Relaxed structures from a DFT study of Al at the (10-12)[1-210] symmetric tilt grain boundary in hcp Ru

They can include metastable forms and reference structures, such as a clean host or a free molecule. Learned potentials proposed many of the starting structures, and made any amorphous part.

A periodic cell (AlRu127), relaxed in r2SCAN with the first 24 atoms held:
128
Lattice="5.4082 6.3328 0 -5.4082 6.3328 0 0 0 25.3881" pbc="T T T"
Ru 0 1.257 0
Ru -2.704 3.847 0
Ru 0 3.847 0
Ru 2.704 3.847 0
Ru -2.704 7.59 0
Ru 0 7.59 0
Ru 2.704 7.59 0
Ru 0 10.18 0
Ru -4.056 5.699 1.309
Ru -1.352 5.699 1.309
Ru 1.352 5.699 1.309
Ru 4.056 5.699 1.309
Ru -1.352 2.967 1.952
Ru 1.352 2.968 1.952
Ru -1.352 9.3 1.952
Ru 1.352 9.3 1.952
Ru -1.352 2.967 23.436
Ru 1.352 2.968 23.436
Ru -1.352 9.3 23.436
Ru 1.352 9.3 23.436
Ru -4.056 5.699 24.079
Ru -1.352 5.699 24.079
Ru 1.352 5.699 24.079
Ru 4.056 5.699 24.079
Ru 0 0.97 2.923
Ru -2.704 7.302 2.924
Ru 0 7.303 2.923
Ru 2.705 7.304 2.923
Ru -2.704 4.721 3.448
Ru 0.001 4.723 3.448
Ru 2.705 4.723 3.45
Ru 0 11.055 3.448
Ru -1.351 2.733 4.532
Ru 1.352 2.731 4.535
Ru -1.353 9.064 4.535
Ru 1.351 9.065 4.532
Ru -4.055 6.475 5.029
Ru -1.351 6.475 5.029
Ru 1.355 6.476 5.027
Ru 4.055 6.476 5.027
Ru -2.703 4.462 6.078
Ru 0.001 4.462 6.079
Ru 2.705 4.453 6.092
Ru 0.001 10.795 6.079
Ru 0 1.863 6.624
Ru -2.703 8.192 6.633
Ru 0.002 8.196 6.624
Ru 2.706 8.19 6.628
Ru -4.058 6.183 7.669
Ru -1.348 6.183 7.669
Ru 1.353 6.18 7.678
Ru 4.058 6.18 7.678
Ru -1.349 3.589 8.163
Ru 1.353 3.597 8.173
Ru -1.349 9.93 8.173
Ru 1.353 9.922 8.163
Ru 2.706 7.928 9.249
Ru 0.007 1.596 9.261
Ru -2.702 7.942 9.279
Ru -0.003 7.929 9.261
Ru 2.706 5.34 9.795
Ru -2.702 5.363 9.78
Ru 0.001 5.355 9.787
Ru 0.002 11.689 9.787
Ru -1.358 3.366 10.735
Ru 1.362 9.699 10.736
Ru 1.361 3.354 10.759
Ru -1.357 9.686 10.759
Ru -4.059 6.955 11.372
Ru -1.343 6.955 11.372
Ru 1.354 6.967 11.382
Ru 4.06 6.967 11.382
Ru -0.056 2.481 12.695
Ru -2.7 5.072 12.689
Ru 0.018 5.061 12.694
Ru 2.708 5.069 12.691
Al -2.701 8.737 12.694
Ru 0.062 8.814 12.695
Ru 2.707 8.812 12.694
Ru -0.011 11.394 12.692
Ru -4.06 6.952 14.015
Ru -1.344 6.954 14.016
Ru 1.354 6.965 14.005
Ru 4.059 6.966 14.005
Ru 1.362 3.355 14.628
Ru -1.357 9.688 14.629
Ru -1.359 3.367 14.652
Ru 1.363 9.699 14.653
Ru 2.706 5.341 15.595
Ru -2.702 5.364 15.611
Ru 0.002 5.356 15.601
Ru 0.003 11.689 15.602
Ru 0.007 1.597 16.125
Ru -2.702 7.942 16.108
Ru -0.002 7.929 16.125
Ru 2.706 7.929 16.137
Ru -1.35 3.589 17.225
Ru 1.353 3.597 17.214
Ru -1.35 9.929 17.215
Ru 1.352 9.921 17.225
Ru -4.057 6.185 17.719
Ru -1.348 6.185 17.718
Ru 1.353 6.182 17.71
Ru 4.058 6.182 17.71
Ru 0.001 1.863 18.765
Ru -2.703 8.192 18.757
Ru 0.002 8.196 18.765
Ru 2.706 8.189 18.761
Ru -2.703 4.463 19.309
Ru 0.002 4.463 19.307
Ru 2.705 4.454 19.295
Ru 0.001 10.795 19.307
Ru -4.055 6.474 20.359
Ru -1.351 6.474 20.359
Ru 1.355 6.475 20.361
Ru 4.056 6.475 20.361
Ru -1.35 2.733 20.856
Ru 1.354 2.731 20.852
Ru -1.352 9.064 20.853
Ru 1.352 9.066 20.856
Ru -2.704 4.721 21.942
Ru 0.001 4.722 21.941
Ru 2.704 4.722 21.94
Ru 0.001 11.055 21.941
Ru 0 0.97 22.463
Ru -2.704 7.302 22.462
Ru 0.001 7.303 22.463
Ru 2.705 7.303 22.463

A periodic cell (AlRu127), relaxed in r2SCAN with the first 24 atoms held:
128
Lattice="5.4082 6.3328 0 -5.4082 6.3328 0 0 0 25.3881" pbc="T T T"
Ru 0 1.257 0
Ru -2.704 3.847 0
Ru 0 3.847 0
Ru 2.704 3.847 0
Ru -2.704 7.59 0
Ru 0 7.59 0
Ru 2.704 7.59 0
Ru 0 10.18 0
Ru -4.056 5.699 1.309
Ru -1.352 5.699 1.309
Ru 1.352 5.699 1.309
Ru 4.056 5.699 1.309
Ru -1.352 2.967 1.952
Ru 1.352 2.968 1.952
Ru -1.352 9.3 1.952
Ru 1.352 9.3 1.952
Ru -1.352 2.967 23.436
Ru 1.352 2.968 23.436
Ru -1.352 9.3 23.436
Ru 1.352 9.3 23.436
Ru -4.056 5.699 24.079
Ru -1.352 5.699 24.079
Ru 1.352 5.699 24.079
Ru 4.056 5.699 24.079
Ru 0 0.971 2.918
Ru -2.704 7.302 2.922
Ru 0 7.304 2.918
Ru 2.704 7.304 2.916
Ru -2.704 4.724 3.442
Ru 0 4.724 3.442
Ru 2.705 4.723 3.442
Ru 0.001 11.057 3.442
Ru -1.352 2.735 4.526
Ru 1.351 2.732 4.531
Ru -1.351 9.065 4.531
Ru 1.352 9.068 4.526
Ru -4.056 6.478 5.02
Ru -1.352 6.478 5.021
Ru 1.352 6.475 5.018
Ru 4.057 6.475 5.018
Ru -2.703 4.456 6.077
Ru -0.001 4.462 6.07
Ru 2.705 4.462 6.069
Ru 0.002 10.794 6.07
Ru 0 1.859 6.623
Ru -2.703 8.194 6.618
Ru 0.001 8.191 6.623
Ru 2.705 8.195 6.617
Ru -4.053 6.182 7.669
Ru -1.354 6.182 7.668
Ru 1.35 6.187 7.652
Ru 4.06 6.187 7.652
Ru -1.351 3.592 8.159
Ru 1.355 3.593 8.152
Ru -1.352 9.925 8.151
Ru 1.355 9.925 8.158
Ru -2.703 7.928 9.25
Ru 2.705 7.917 9.246
Ru 0.009 1.602 9.251
Ru -0.007 7.935 9.251
Ru 2.705 5.357 9.737
Ru -2.703 5.345 9.78
Ru 0.003 5.354 9.77
Ru -0.002 11.687 9.771
Ru -1.348 3.362 10.744
Ru 1.345 3.354 10.733
Ru -1.343 9.686 10.732
Ru 1.35 9.695 10.743
Ru 1.348 7.001 11.329
Ru 4.064 7.002 11.329
Ru -4.06 6.948 11.386
Ru -1.344 6.948 11.387
Ru 0.004 2.467 12.694
Ru 0.023 5.035 12.691
Ru -2.701 5.058 12.693
Al 2.706 5.087 12.694
Ru -2.703 8.826 12.694
Ru 0.002 8.799 12.694
Ru 2.706 8.806 12.694
Ru -0.019 11.367 12.69
Ru -4.062 6.946 14.001
Ru -1.345 6.947 14.002
Ru 1.348 6.999 14.056
Ru 4.064 7 14.057
Ru -1.348 3.364 14.643
Ru 1.351 9.697 14.644
Ru 1.346 3.355 14.655
Ru -1.341 9.686 14.655
Ru -2.703 5.346 15.61
Ru 0.004 5.355 15.619
Ru -0.002 11.688 15.619
Ru 2.706 5.357 15.653
Ru 0.009 1.602 16.136
Ru -2.703 7.93 16.136
Ru -0.006 7.935 16.135
Ru 2.705 7.918 16.14
Ru -1.352 3.592 17.229
Ru 1.354 3.593 17.236
Ru -1.352 9.925 17.237
Ru 1.354 9.924 17.229
Ru -4.053 6.184 17.72
Ru -1.354 6.184 17.72
Ru 1.351 6.188 17.735
Ru 4.06 6.188 17.736
Ru 0.001 1.859 18.766
Ru -2.703 8.194 18.77
Ru 0.002 8.192 18.766
Ru 2.705 8.195 18.771
Ru -2.703 4.457 19.309
Ru -0.001 4.463 19.316
Ru 2.705 4.463 19.319
Ru 0.003 10.796 19.317
Ru -4.055 6.477 20.367
Ru -1.352 6.477 20.367
Ru 1.352 6.475 20.37
Ru 4.057 6.474 20.37
Ru -1.351 2.735 20.862
Ru 1.352 2.733 20.856
Ru -1.35 9.066 20.857
Ru 1.353 9.068 20.862
Ru -2.703 4.724 21.946
Ru 0.001 4.724 21.946
Ru 2.705 4.723 21.947
Ru 0.001 11.057 21.946
Ru 0 0.971 22.468
Ru -2.704 7.302 22.465
Ru 0 7.304 22.468
Ru 2.704 7.305 22.471

A periodic cell (AlRu127), relaxed in r2SCAN with the first 24 atoms held:
128
Lattice="5.4082 6.3328 0 -5.4082 6.3328 0 0 0 25.3881" pbc="T T T"
Ru 0 1.257 0
Ru -2.704 3.847 0
Ru 0 3.847 0
Ru 2.704 3.847 0
Ru -2.704 7.59 0
Ru 0 7.59 0
Ru 2.704 7.59 0
Ru 0 10.18 0
Ru -4.056 5.699 1.309
Ru -1.352 5.699 1.309
Ru 1.352 5.699 1.309
Ru 4.056 5.699 1.309
Ru -1.352 2.967 1.952
Ru 1.352 2.968 1.952
Ru -1.352 9.3 1.952
Ru 1.352 9.3 1.952
Ru -1.352 2.967 23.436
Ru 1.352 2.968 23.436
Ru -1.352 9.3 23.436
Ru 1.352 9.3 23.436
Ru -4.056 5.699 24.079
Ru -1.352 5.699 24.079
Ru 1.352 5.699 24.079
Ru 4.056 5.699 24.079
Ru 0.001 0.974 2.918
Ru -2.703 7.306 2.924
Ru 0 7.306 2.924
Ru 2.704 7.306 2.918
Ru -2.703 4.726 3.442
Ru 0 4.727 3.442
Ru 2.703 4.726 3.443
Ru 0.002 11.059 3.443
Ru -1.352 2.727 4.537
Ru 1.35 2.734 4.53
Ru -1.352 9.062 4.531
Ru 1.353 9.067 4.53
Ru -4.057 6.472 5.031
Ru -1.351 6.472 5.027
Ru 1.354 6.472 5.031
Ru 4.057 6.477 5.027
Ru -2.706 4.462 6.074
Ru 0.003 4.461 6.074
Ru 2.699 4.468 6.066
Ru 0.007 10.801 6.066
Ru 0 1.863 6.619
Ru -2.7 8.201 6.619
Ru -0.003 8.201 6.618
Ru 2.706 8.195 6.619
Ru -4.043 6.195 7.674
Ru -1.351 6.184 7.672
Ru 1.341 6.195 7.674
Ru 4.058 6.168 7.68
Ru -1.35 9.942 8.139
Ru -1.35 3.591 8.164
Ru 1.361 3.594 8.163
Ru 1.347 9.926 8.163
Ru -2.719 7.917 9.245
Ru 0.018 7.918 9.246
Ru 2.704 7.943 9.249
Ru 0.005 1.611 9.25
Ru -2.699 5.347 9.777
Ru -0.001 5.347 9.777
Ru 2.702 5.37 9.755
Ru 0.004 11.703 9.756
Ru -1.351 3.35 10.744
Ru 1.348 3.353 10.737
Al -1.351 9.734 10.734
Ru 1.358 9.686 10.738
Ru -4.059 6.945 11.39
Ru -1.349 6.907 11.406
Ru 1.362 6.945 11.39
Ru 4.059 6.934 11.395
Ru -0.003 2.471 12.693
Ru -2.7 5.053 12.71
Ru 0.004 5.053 12.711
Ru -2.695 8.805 12.675
Ru -0.003 8.804 12.675
Ru 2.713 8.804 12.693
Ru 2.698 5.088 12.75
Ru 0.014 11.42 12.752
Ru -4.049 6.976 14.004
Ru -1.35 6.969 13.997
Ru 1.351 6.976 14.005
Ru 4.058 6.969 14.014
Ru -1.35 3.355 14.646
Ru 1.355 3.35 14.642
Ru -1.35 9.674 14.635
Ru 1.354 9.683 14.642
Ru -2.704 5.346 15.615
Ru 0.003 5.346 15.615
Ru 2.707 5.348 15.616
Ru 0.001 11.681 15.615
Ru 0.004 1.598 16.145
Ru -2.702 7.931 16.138
Ru 0.002 7.931 16.138
Ru 2.705 7.93 16.144
Ru -1.351 3.59 17.223
Ru 1.354 3.594 17.224
Ru -1.351 9.924 17.22
Ru 1.353 9.927 17.225
Ru -4.054 6.184 17.72
Ru -1.35 6.183 17.717
Ru 1.353 6.184 17.72
Ru 4.058 6.185 17.719
Ru 0.002 1.862 18.773
Ru -2.701 8.195 18.771
Ru 0.001 8.195 18.771
Ru 2.706 8.194 18.773
Ru -2.703 4.462 19.312
Ru 0.001 4.462 19.312
Ru 2.705 4.46 19.311
Ru 0.001 10.794 19.311
Ru -4.055 6.473 20.362
Ru -1.351 6.472 20.361
Ru 1.353 6.472 20.363
Ru 4.057 6.472 20.362
Ru -1.351 2.731 20.858
Ru 1.353 2.732 20.857
Ru -1.351 9.066 20.857
Ru 1.353 9.065 20.857
Ru -2.703 4.723 21.945
Ru 0.001 4.723 21.945
Ru 2.705 4.724 21.945
Ru 0.001 11.056 21.945
Ru 0 0.972 22.467
Ru -2.703 7.304 22.467
Ru 0 7.304 22.467
Ru 2.704 7.304 22.466

A periodic cell (AlRu127), relaxed in r2SCAN with the first 24 atoms held:
128
Lattice="5.4082 6.3328 0 -5.4082 6.3328 0 0 0 25.3881" pbc="T T T"
Ru 0 1.257 0
Ru -2.704 3.847 0
Ru 0 3.847 0
Ru 2.704 3.847 0
Ru -2.704 7.59 0
Ru 0 7.59 0
Ru 2.704 7.59 0
Ru 0 10.18 0
Ru -4.056 5.699 1.309
Ru -1.352 5.699 1.309
Ru 1.352 5.699 1.309
Ru 4.056 5.699 1.309
Ru -1.352 2.967 1.952
Ru 1.352 2.968 1.952
Ru -1.352 9.3 1.952
Ru 1.352 9.3 1.952
Ru -1.352 2.967 23.436
Ru 1.352 2.968 23.436
Ru -1.352 9.3 23.436
Ru 1.352 9.3 23.436
Ru -4.056 5.699 24.079
Ru -1.352 5.699 24.079
Ru 1.352 5.699 24.079
Ru 4.056 5.699 24.079
Ru 0.001 0.972 2.918
Ru -2.704 7.307 2.915
Ru 0 7.305 2.917
Ru 2.705 7.3 2.93
Ru -0.002 4.726 3.443
Ru 2.705 4.724 3.45
Ru 0.004 11.059 3.443
Ru -2.703 4.715 3.456
Ru -1.351 2.732 4.532
Ru 1.353 2.737 4.528
Ru -1.353 9.069 4.528
Ru 1.351 9.064 4.532
Ru -4.057 6.48 5.021
Ru -1.35 6.48 5.021
Ru 1.35 6.477 5.018
Ru 4.059 6.477 5.018
Ru -2.703 4.465 6.074
Ru -0.001 4.462 6.077
Ru 2.706 4.469 6.077
Ru 0.003 10.795 6.077
Ru 0.012 1.883 6.626
Ru -2.703 8.203 6.624
Ru -0.01 8.215 6.626
Ru 2.706 8.182 6.633
Ru 1.348 6.205 7.645
Ru 4.064 6.204 7.646
Ru -4.051 6.187 7.67
Ru -1.354 6.186 7.669
Ru -1.344 3.602 8.161
Ru 1.348 3.581 8.154
Ru -1.344 9.914 8.154
Ru 1.348 9.934 8.16
Ru 2.707 7.946 9.225
Ru 0.002 1.595 9.261
Ru -2.702 7.947 9.257
Ru 0.002 7.928 9.26
Ru -2.702 5.353 9.783
Ru -0.024 5.359 9.777
Al 2.706 5.362 9.777
Ru 0.027 11.691 9.778
Ru -1.352 3.347 10.746
Ru 1.355 9.679 10.745
Ru 1.357 3.378 10.766
Ru -1.354 9.711 10.766
Ru -4.056 6.957 11.397
Ru -1.347 6.958 11.396
Ru 1.332 6.963 11.391
Ru 4.082 6.963 11.39
Ru -0.006 2.468 12.692
Ru -2.701 5.07 12.687
Ru 0.003 5.057 12.706
Ru -2.701 8.805 12.696
Ru 0.013 8.801 12.691
Ru 2.707 8.802 12.691
Ru 0.004 11.39 12.706
Ru 2.707 5.038 12.778
Ru -4.054 6.953 14.015
Ru -1.35 6.953 14.015
Ru 1.351 6.956 14.015
Ru 4.062 6.956 14.015
Ru -1.352 3.347 14.648
Ru 1.354 3.345 14.649
Ru -1.35 9.677 14.649
Ru 1.356 9.68 14.648
Ru -2.702 5.345 15.618
Ru 0.001 5.344 15.619
Ru 2.706 5.341 15.607
Ru 0.003 11.677 15.618
Ru -0.002 1.591 16.142
Ru -2.702 7.924 16.141
Ru 0.005 7.924 16.141
Ru 2.705 7.927 16.142
Ru -1.35 3.586 17.228
Ru 1.353 3.585 17.227
Ru -1.35 9.917 17.227
Ru 1.352 9.919 17.227
Ru -4.055 6.178 17.721
Ru -1.351 6.178 17.721
Ru 1.354 6.177 17.722
Ru 4.057 6.177 17.722
Ru 0.002 1.858 18.774
Ru -2.703 8.191 18.773
Ru 0.001 8.191 18.774
Ru 2.705 8.19 18.773
Ru -2.704 4.457 19.313
Ru 0.001 4.457 19.313
Ru 2.705 4.459 19.313
Ru 0 10.79 19.313
Ru -4.056 6.469 20.364
Ru -1.351 6.469 20.364
Ru 1.353 6.47 20.364
Ru 4.057 6.47 20.364
Ru -1.352 2.729 20.858
Ru 1.353 2.73 20.858
Ru -1.351 9.062 20.859
Ru 1.353 9.062 20.858
Ru -2.704 4.721 21.946
Ru 0.001 4.722 21.947
Ru 2.705 4.721 21.946
Ru 0 11.054 21.946
Ru 0.001 0.97 22.467
Ru -2.704 7.303 22.467
Ru 0 7.303 22.467
Ru 2.704 7.303 22.468

A periodic cell (AlRu127), relaxed in r2SCAN with the first 24 atoms held:
128
Lattice="5.4082 6.3328 0 -5.4082 6.3328 0 0 0 25.3881" pbc="T T T"
Ru 0 1.257 0
Ru -2.704 3.847 0
Ru 0 3.847 0
Ru 2.704 3.847 0
Ru -2.704 7.59 0
Ru 0 7.59 0
Ru 2.704 7.59 0
Ru 0 10.18 0
Ru -4.056 5.699 1.309
Ru -1.352 5.699 1.309
Ru 1.352 5.699 1.309
Ru 4.056 5.699 1.309
Ru -1.352 2.967 1.952
Ru 1.352 2.968 1.952
Ru -1.352 9.3 1.952
Ru 1.352 9.3 1.952
Ru -1.352 2.967 23.436
Ru 1.352 2.968 23.436
Ru -1.352 9.3 23.436
Ru 1.352 9.3 23.436
Ru -4.056 5.699 24.079
Ru -1.352 5.699 24.079
Ru 1.352 5.699 24.079
Ru 4.056 5.699 24.079
Ru -0.001 0.974 2.915
Ru -2.704 7.302 2.922
Ru 0.002 7.306 2.915
Ru 2.705 7.298 2.929
Ru -2.704 4.723 3.445
Ru 2.705 4.725 3.447
Ru 0.001 4.72 3.456
Ru 0 11.053 3.456
Ru -1.352 2.733 4.53
Ru 1.351 2.741 4.528
Ru -1.352 9.074 4.528
Ru 1.352 9.066 4.53
Ru -4.055 6.483 5.02
Ru -1.353 6.484 5.02
Ru 1.353 6.479 5.022
Ru 4.055 6.48 5.022
Ru -2.703 4.469 6.079
Ru -0.013 4.477 6.077
Ru 2.705 4.451 6.082
Ru 0.014 10.81 6.077
Ru 0.004 1.87 6.623
Ru -2.703 8.218 6.612
Ru -0.003 8.203 6.623
Ru 2.706 8.198 6.622
Ru -4.069 6.178 7.667
Ru -1.337 6.178 7.667
Ru 1.352 6.196 7.667
Ru 4.058 6.196 7.667
Ru 1.352 3.615 8.138
Ru -1.349 9.948 8.139
Ru -1.353 3.593 8.166
Ru 1.356 9.925 8.166
Ru -0.013 1.594 9.245
Ru 0.017 7.927 9.245
Al -2.702 7.918 9.284
Ru 2.706 7.931 9.257
Ru -2.704 5.336 9.817
Ru -0.003 5.358 9.771
Ru 2.705 5.353 9.771
Ru 0.007 11.691 9.77
Ru -1.346 3.353 10.747
Ru 1.359 3.374 10.745
Ru -1.357 9.709 10.747
Ru 1.348 9.685 10.747
Ru -4.076 6.928 11.418
Ru -1.327 6.928 11.418
Ru 1.352 6.948 11.388
Ru 4.061 6.947 11.388
Ru 0.004 2.467 12.69
Ru 0.01 5.05 12.692
Ru 2.708 5.044 12.72
Ru -2.7 5.062 12.663
Ru -2.701 8.793 12.682
Ru 0.003 8.8 12.69
Ru 2.707 8.798 12.695
Ru -0.003 11.383 12.694
Ru -4.054 6.945 14.022
Ru -1.35 6.945 14.022
Ru 1.353 6.95 14.011
Ru 4.06 6.951 14.011
Ru -1.349 3.342 14.647
Ru 1.358 3.339 14.644
Ru -1.354 9.671 14.644
Ru 1.353 9.674 14.648
Ru -2.702 5.337 15.623
Ru 0.003 5.337 15.618
Ru 2.706 5.338 15.614
Ru 0.001 11.67 15.617
Ru -0.001 1.589 16.138
Ru -2.703 7.917 16.138
Ru 0.004 7.922 16.138
Ru 2.706 7.923 16.14
Ru -1.351 3.582 17.229
Ru 1.353 3.583 17.227
Ru -1.351 9.915 17.227
Ru 1.353 9.914 17.23
Ru -4.055 6.173 17.722
Ru -1.351 6.174 17.722
Ru 1.354 6.175 17.721
Ru 4.057 6.174 17.722
Ru 0.002 1.853 18.771
Ru -2.703 8.186 18.771
Ru 0.001 8.186 18.772
Ru 2.706 8.187 18.772
Ru -2.703 4.455 19.313
Ru 0.001 4.454 19.313
Ru 2.705 4.455 19.312
Ru 0.001 10.787 19.313
Ru -4.055 6.468 20.365
Ru -1.351 6.468 20.365
Ru 1.353 6.467 20.364
Ru 4.057 6.467 20.364
Ru -1.351 2.727 20.858
Ru 1.353 2.728 20.858
Ru -1.351 9.06 20.858
Ru 1.353 9.06 20.858
Ru -2.703 4.719 21.946
Ru 0.001 4.72 21.946
Ru 2.705 4.72 21.946
Ru 0.001 11.053 21.946
Ru 0.001 0.969 22.466
Ru -2.704 7.303 22.468
Ru 0 7.302 22.466
Ru 2.704 7.302 22.468

A periodic cell (AlRu127), relaxed in r2SCAN with the first 24 atoms held:
128
Lattice="5.4082 6.3328 0 -5.4082 6.3328 0 0 0 25.3881" pbc="T T T"
Ru 0 1.257 0
Ru -2.704 3.847 0
Ru 0 3.847 0
Ru 2.704 3.847 0
Ru -2.704 7.59 0
Ru 0 7.59 0
Ru 2.704 7.59 0
Ru 0 10.18 0
Ru -4.056 5.699 1.309
Ru -1.352 5.699 1.309
Ru 1.352 5.699 1.309
Ru 4.056 5.699 1.309
Ru -1.352 2.967 1.952
Ru 1.352 2.968 1.952
Ru -1.352 9.3 1.952
Ru 1.352 9.3 1.952
Ru -1.352 2.967 23.436
Ru 1.352 2.968 23.436
Ru -1.352 9.3 23.436
Ru 1.352 9.3 23.436
Ru -4.056 5.699 24.079
Ru -1.352 5.699 24.079
Ru 1.352 5.699 24.079
Ru 4.056 5.699 24.079
Ru 0.001 0.976 2.917
Ru -2.705 7.307 2.919
Ru 0.002 7.307 2.919
Ru 2.704 7.308 2.917
Ru -2.703 4.729 3.443
Ru 0 4.729 3.444
Ru 2.705 4.729 3.443
Ru 0 11.062 3.443
Ru -1.352 2.738 4.531
Ru 1.352 2.74 4.53
Ru -1.352 9.07 4.536
Ru 1.352 9.073 4.53
Ru -4.057 6.485 5.022
Ru -1.351 6.482 5.024
Ru 1.353 6.486 5.022
Ru 4.057 6.476 5.029
Ru -2.701 4.474 6.073
Ru -0.002 4.473 6.073
Ru 2.703 4.469 6.074
Ru 0.003 10.801 6.074
Ru 0.002 1.872 6.618
Ru -2.703 8.205 6.62
Ru 0.001 8.206 6.62
Ru 2.705 8.204 6.618
Ru -4.055 6.194 7.666
Ru -1.351 6.19 7.67
Ru 1.354 6.194 7.666
Ru 4.058 6.193 7.669
Ru -1.35 3.6 8.169
Ru 1.346 3.614 8.172
Ru -1.35 9.934 8.17
Ru 1.361 9.947 8.171
Ru -2.699 7.968 9.243
Ru -0.002 7.967 9.244
Ru 0.001 1.609 9.253
Ru 2.706 7.942 9.254
Ru -2.707 5.35 9.76
Ru 0.006 5.351 9.761
Ru 2.698 5.364 9.761
Ru 0.01 11.698 9.761
Ru 1.344 3.363 10.749
Ru -1.35 9.721 10.736
Ru 1.362 9.694 10.749
Ru -1.35 3.377 10.753
Ru -4.08 6.943 11.39
Al -1.35 6.897 11.377
Ru 1.381 6.943 11.39
Ru 4.058 6.948 11.398
Ru 0.008 2.452 12.694
Ru 2.713 5.061 12.694
Ru -2.708 8.778 12.673
Ru 0.01 8.777 12.674
Ru 2.702 8.786 12.694
Ru -0.003 11.393 12.696
Ru -2.715 5.012 12.758
Ru 0.018 5.011 12.757
Ru -4.049 6.941 14.005
Ru 1.349 6.941 14.006
Ru 4.058 6.95 14.017
Ru -1.35 6.991 14.052
Ru -1.35 3.344 14.639
Ru 1.359 3.352 14.633
Ru -1.35 9.646 14.63
Ru 1.35 9.684 14.633
Ru -2.701 5.336 15.614
Ru 0 5.336 15.614
Ru 2.711 5.333 15.613
Ru -0.002 11.665 15.613
Ru 0.006 1.582 16.138
Ru -2.704 7.923 16.149
Ru 0.003 7.923 16.15
Ru 2.701 7.915 16.138
Ru -1.351 3.577 17.218
Ru 1.353 3.576 17.213
Ru -1.351 9.919 17.224
Ru 1.353 9.909 17.213
Ru -4.058 6.174 17.72
Ru -1.351 6.171 17.722
Ru 1.357 6.174 17.72
Ru 4.057 6.17 17.711
Ru 0.001 1.854 18.771
Ru -2.705 8.186 18.773
Ru 0.003 8.186 18.773
Ru 2.706 8.187 18.771
Ru -2.703 4.454 19.307
Ru 0 4.454 19.308
Ru 2.704 4.453 19.311
Ru 0.001 10.786 19.311
Ru -4.055 6.466 20.361
Ru -1.351 6.466 20.363
Ru 1.353 6.466 20.361
Ru 4.057 6.47 20.365
Ru -1.351 2.725 20.855
Ru 1.353 2.727 20.856
Ru -1.351 9.06 20.858
Ru 1.352 9.06 20.856
Ru -2.704 4.719 21.944
Ru 0.001 4.719 21.944
Ru 2.705 4.719 21.944
Ru 0.001 11.052 21.944
Ru 0 0.97 22.467
Ru -2.703 7.302 22.465
Ru 0 7.302 22.465
Ru 2.705 7.303 22.467

A slab (AlRu127), relaxed in r2SCAN with the first 24 atoms held:
128
Lattice="5.4082 6.3328 0 -5.4082 6.3328 0 0 0 37.48" pbc="T T F"
Ru -1.355 2.979 18.369
Ru 1.349 2.979 18.369
Ru -1.355 9.312 18.369
Ru 1.349 9.312 18.369
Ru -4.059 5.704 19.002
Ru -1.355 5.704 19.002
Ru 1.349 5.704 19.002
Ru 4.053 5.704 19.002
Ru -0.003 1.263 20.306
Ru -2.707 3.853 20.322
Ru -0.003 3.853 20.322
Ru 2.701 3.853 20.322
Ru -2.707 7.596 20.306
Ru -0.003 7.596 20.306
Ru 2.701 7.596 20.306
Ru -0.003 10.186 20.322
Ru -4.059 5.711 21.623
Ru -1.355 5.711 21.623
Ru 1.349 5.712 21.623
Ru 4.053 5.711 21.623
Ru -1.355 2.977 22.276
Ru 1.349 2.977 22.276
Ru -1.355 9.31 22.276
Ru 1.349 9.31 22.276
Ru -4.05 6.769 6.492
Ru -1.346 6.769 6.492
Ru 1.358 6.769 6.492
Ru 4.062 6.769 6.492
Ru 0.008 2.423 7.447
Ru -2.696 8.756 7.447
Ru 0.008 8.756 7.447
Ru 2.712 8.756 7.447
Ru -2.697 5.07 7.916
Ru 0.007 5.07 7.916
Ru 2.711 5.07 7.916
Ru 0.007 11.403 7.916
Ru -4.05 7.056 8.952
Ru -1.346 7.056 8.952
Ru 1.358 7.056 8.952
Ru 4.062 7.056 8.952
Ru -1.345 3.32 9.516
Ru 1.359 3.321 9.516
Ru -1.345 9.653 9.516
Ru 1.359 9.653 9.516
Ru -2.699 5.316 10.547
Ru 0.006 5.316 10.547
Ru 2.71 5.316 10.547
Ru 0.005 11.648 10.547
Ru 0.006 1.585 11.076
Ru -2.699 7.918 11.076
Ru 0.006 7.918 11.076
Ru 2.71 7.918 11.076
Ru -1.348 3.603 12.141
Ru 1.356 3.603 12.141
Ru -1.348 9.936 12.141
Ru 1.356 9.936 12.141
Ru -4.052 6.186 12.646
Ru -1.348 6.186 12.646
Ru 1.356 6.186 12.646
Ru 4.06 6.186 12.646
Ru 0.003 1.864 13.701
Ru -2.701 8.197 13.701
Ru 0.002 8.196 13.701
Ru 2.707 8.196 13.701
Ru -2.702 4.46 14.235
Ru 0.002 4.46 14.235
Ru 2.706 4.46 14.235
Ru 0.002 10.792 14.235
Ru -4.056 6.476 15.286
Ru -1.351 6.477 15.286
Ru 1.353 6.476 15.286
Ru 4.057 6.476 15.286
Ru -1.351 2.734 15.787
Ru 1.353 2.734 15.787
Ru -1.351 9.067 15.787
Ru 1.353 9.066 15.787
Ru -2.704 4.726 16.862
Ru 0 4.726 16.863
Ru 2.704 4.727 16.863
Ru 0 11.059 16.862
Ru -0.001 0.979 17.398
Ru -2.706 7.311 17.398
Ru -0.001 7.311 17.398
Ru 2.702 7.312 17.398
Ru -0.004 0.982 23.229
Ru -2.706 7.314 23.237
Ru -0.003 7.314 23.236
Ru 2.703 7.315 23.229
Ru -2.704 4.735 23.763
Ru -0.002 4.735 23.763
Ru 2.701 4.733 23.759
Ru 0 11.066 23.76
Ru -1.354 2.74 24.864
Ru 1.348 2.744 24.859
Ru -1.353 9.075 24.86
Ru 1.353 9.077 24.859
Ru -4.058 6.483 25.339
Ru -1.353 6.485 25.334
Ru 1.351 6.484 25.338
Ru 4.055 6.496 25.342
Ru -2.711 4.466 26.393
Ru 0.004 4.466 26.394
Ru 2.697 4.476 26.381
Ru 0.005 10.809 26.381
Ru -0.001 1.858 26.945
Ru -2.703 8.203 26.948
Ru -0.001 8.203 26.949
Ru 2.705 8.191 26.945
Ru -4.04 6.217 27.973
Ru -1.352 6.213 27.97
Ru 1.337 6.215 27.973
Ru 4.056 6.194 27.983
Ru -1.353 3.6 28.524
Ru 1.361 3.618 28.527
Ru 1.342 9.95 28.527
Ru -1.353 9.984 28.473
Ru -2.711 7.918 29.55
Ru 0.006 7.917 29.55
Ru 0.007 1.626 29.586
Ru 2.696 7.958 29.586
Ru -2.698 5.298 30.035
Ru -0.003 5.298 30.034
Ru 2.68 5.354 30.012
Ru 0.027 11.687 30.012
Ru -1.351 3.326 30.98
Ru 1.338 3.325 30.999
Ru 1.368 9.658 30.999
Al -1.35 9.64 31.056
